Relaxed structures: Fm-3m HfO2(111) on P63mc GaN(0001)B

3 cells of HfO2(111) on 4 of GaN(0001)B, with [11-2] along [11-20]; the film is strained by +3.1% and +3.1% in the plane and −3.3% along its normal. The learned potential PET-MAD placed the film on the substrate, for up to three pairs of terminations. DFT then relaxed up to 6 Å on each side of the interface, with the rest of the substrate held and the rest of the film rigid, and the same atoms of each slab alone.

The interface (36 Ga, 21 Hf, 36 N and 42 O atoms), relaxed in r2SCAN+rVV10:
135
Lattice="6.3647 0 0 3.1824 5.512 0 0 0 56" pbc="T T F"
N 3.184 5.51 6.832
Ga 1.424 0.818 7.933
Ga 4.944 0.817 7.933
Ga 3.183 3.868 7.931
N 3.182 1.832 8.36
Ga 6.364 3.672 8.531
N 6.365 1.86 8.812
N 4.795 4.577 8.812
N 7.934 4.577 8.811
Ga 3.182 1.835 10.505
Ga 6.365 1.818 10.739
Ga 4.758 4.6 10.739
Ga 7.971 4.6 10.738
N 1.62 0.933 11.3
N 4.744 0.933 11.3
N 3.182 3.638 11.3
N 6.364 3.672 11.34
Ga 1.591 0.919 13.263
Ga 4.774 0.919 13.263
Ga 3.182 3.675 13.263
Ga 6.365 3.675 13.263
N 3.182 1.837 13.902
N 6.365 1.837 13.902
N 4.774 4.593 13.902
N 7.956 4.593 13.902
Ga 3.182 1.837 15.855
Ga 6.365 1.837 15.855
Ga 4.774 4.593 15.855
Ga 7.956 4.593 15.855
N 1.591 0.919 16.494
N 4.774 0.919 16.494
N 3.182 3.675 16.494
N 6.365 3.675 16.494
Ga 1.591 0.919 18.446
Ga 4.774 0.919 18.446
Ga 3.182 3.675 18.446
Ga 6.365 3.675 18.446
N 3.182 1.837 19.085
N 6.365 1.837 19.085
N 4.774 4.593 19.085
N 7.956 4.593 19.085
Ga 3.182 1.837 21.037
Ga 6.365 1.837 21.037
Ga 4.774 4.593 21.037
Ga 7.956 4.593 21.037
N 1.591 0.919 21.676
N 4.774 0.919 21.676
N 3.182 3.675 21.676
N 6.365 3.675 21.676
Ga 1.591 0.919 23.629
Ga 4.774 0.919 23.629
Ga 3.182 3.675 23.629
Ga 6.365 3.675 23.629
N 3.182 1.837 24.268
N 6.365 1.837 24.268
N 4.774 4.593 24.268
N 7.956 4.593 24.268
Ga 6.352 1.817 26.215
Ga 3.165 1.85 26.201
Ga 4.81 4.604 26.209
Ga 7.954 4.583 26.223
N 3.216 3.693 26.835
N 1.591 0.929 26.869
N 4.73 0.915 26.851
N 6.378 3.642 26.852
Ga 1.576 0.947 28.832
Ga 4.656 0.939 28.784
Ga 6.379 3.56 28.811
Ga 3.331 3.744 28.753
O 7.99 4.551 29.208
N 6.264 1.712 29.456
N 4.936 4.632 29.455
N 3.11 1.971 29.581
Hf 2.449 3.064 31.55
O 6.808 3.349 31.462
O 3.221 4.941 31.492
Hf 5.811 1.385 31.665
Hf 5.407 4.831 31.667
O 4.07 0.269 32.217
O 1.537 1.262 32.205
O 4.479 2.956 32.219
O 2.324 3.273 33.626
O 5.72 1.342 33.783
O 5.499 4.899 33.785
Hf 7.658 5.088 34.284
Hf 1.332 1.375 34.428
Hf 4.49 3.196 34.428
O 3.44 1.368 35.015
O 6.664 3.183 35.089
O 3.427 4.984 35.088
O 1.325 1.349 36.521
O 4.507 3.186 36.521
O 7.69 5.023 36.521
Hf 3.448 1.349 37.194
Hf 6.63 3.187 37.194
Hf 3.448 5.024 37.194
O 5.568 1.348 37.867
O 2.386 3.185 37.867
O 5.568 5.023 37.867
O 3.447 1.349 39.333
O 6.629 3.186 39.333
O 3.447 5.023 39.333
Hf 5.569 1.349 40.006
Hf 2.387 3.187 40.006
Hf 5.569 5.024 40.006
O 1.325 1.348 40.679
O 4.508 3.185 40.679
O 7.69 5.023 40.679
O 5.568 1.349 42.144
O 2.386 3.186 42.144
O 5.568 5.023 42.144
Hf 1.326 1.349 42.817
Hf 4.508 3.187 42.817
Hf 7.691 5.024 42.817
O 3.447 1.348 43.49
O 6.629 3.185 43.49
O 3.447 5.023 43.49
O 1.326 1.347 44.969
O 4.508 3.184 44.969
O 7.691 5.021 44.969
Hf 3.441 1.348 45.644
Hf 6.623 3.185 45.644
Hf 3.441 5.022 45.644
O 5.57 1.346 46.339
O 2.387 3.183 46.339
O 5.57 5.021 46.339
O 3.449 1.347 47.737
O 6.631 3.184 47.737
O 3.449 5.022 47.737
Hf 5.566 1.341 48.422
Hf 2.384 3.178 48.422
Hf 5.566 5.016 48.422
O 1.328 1.349 49.155
O 4.51 3.186 49.155
O 7.693 5.024 49.155

The strained slab of Fm-3m HfO2(111) alone (21 Hf and 42 O atoms), relaxed in r2SCAN+rVV10:
63
Lattice="6.3647 0 0 3.1824 5.512 0 0 0 32" pbc="T T F"
O 3.71 1.764 6.692
O 6.679 3.105 7.083
O 3.385 5.005 7.083
Hf 5.496 1.346 7.628
Hf 2.456 3.1 7.627
Hf 5.482 4.833 7.867
O 1.657 1.247 8.366
O 7.47 5.242 8.367
O 4.514 3.156 8.524
O 5.717 1.277 9.727
O 2.284 3.257 9.726
O 5.551 4.955 9.944
Hf 1.356 1.379 10.461
Hf 7.736 5.044 10.462
Hf 4.536 3.196 10.598
O 3.491 1.385 11.139
O 6.625 3.122 11.213
O 3.428 4.966 11.213
O 1.338 1.331 12.67
O 4.52 3.168 12.67
O 7.703 5.006 12.67
Hf 3.461 1.332 13.344
Hf 6.643 3.169 13.344
Hf 3.461 5.007 13.344
O 5.582 1.331 14.017
O 2.399 3.168 14.017
O 5.582 5.005 14.017
O 3.46 1.331 15.482
O 6.642 3.168 15.482
O 3.46 5.006 15.482
Hf 5.582 1.332 16.155
Hf 2.4 3.169 16.155
Hf 5.582 5.007 16.155
O 1.338 1.331 16.828
O 4.521 3.168 16.828
O 7.703 5.005 16.828
O 5.581 1.331 18.293
O 2.399 3.168 18.293
O 5.581 5.006 18.293
Hf 1.339 1.332 18.966
Hf 4.522 3.169 18.966
Hf 7.704 5.007 18.966
O 3.46 1.331 19.64
O 6.642 3.168 19.64
O 3.46 5.005 19.64
O 1.339 1.329 21.118
O 4.521 3.167 21.118
O 7.704 5.004 21.118
Hf 3.454 1.33 21.793
Hf 6.636 3.167 21.793
Hf 3.454 5.005 21.793
O 5.583 1.329 22.488
O 2.4 3.166 22.488
O 5.583 5.003 22.488
O 3.462 1.33 23.887
O 6.644 3.167 23.887
O 3.462 5.004 23.887
Hf 5.579 1.324 24.572
Hf 2.397 3.161 24.572
Hf 5.579 4.998 24.572
O 1.341 1.331 25.304
O 4.524 3.169 25.304
O 7.706 5.006 25.304
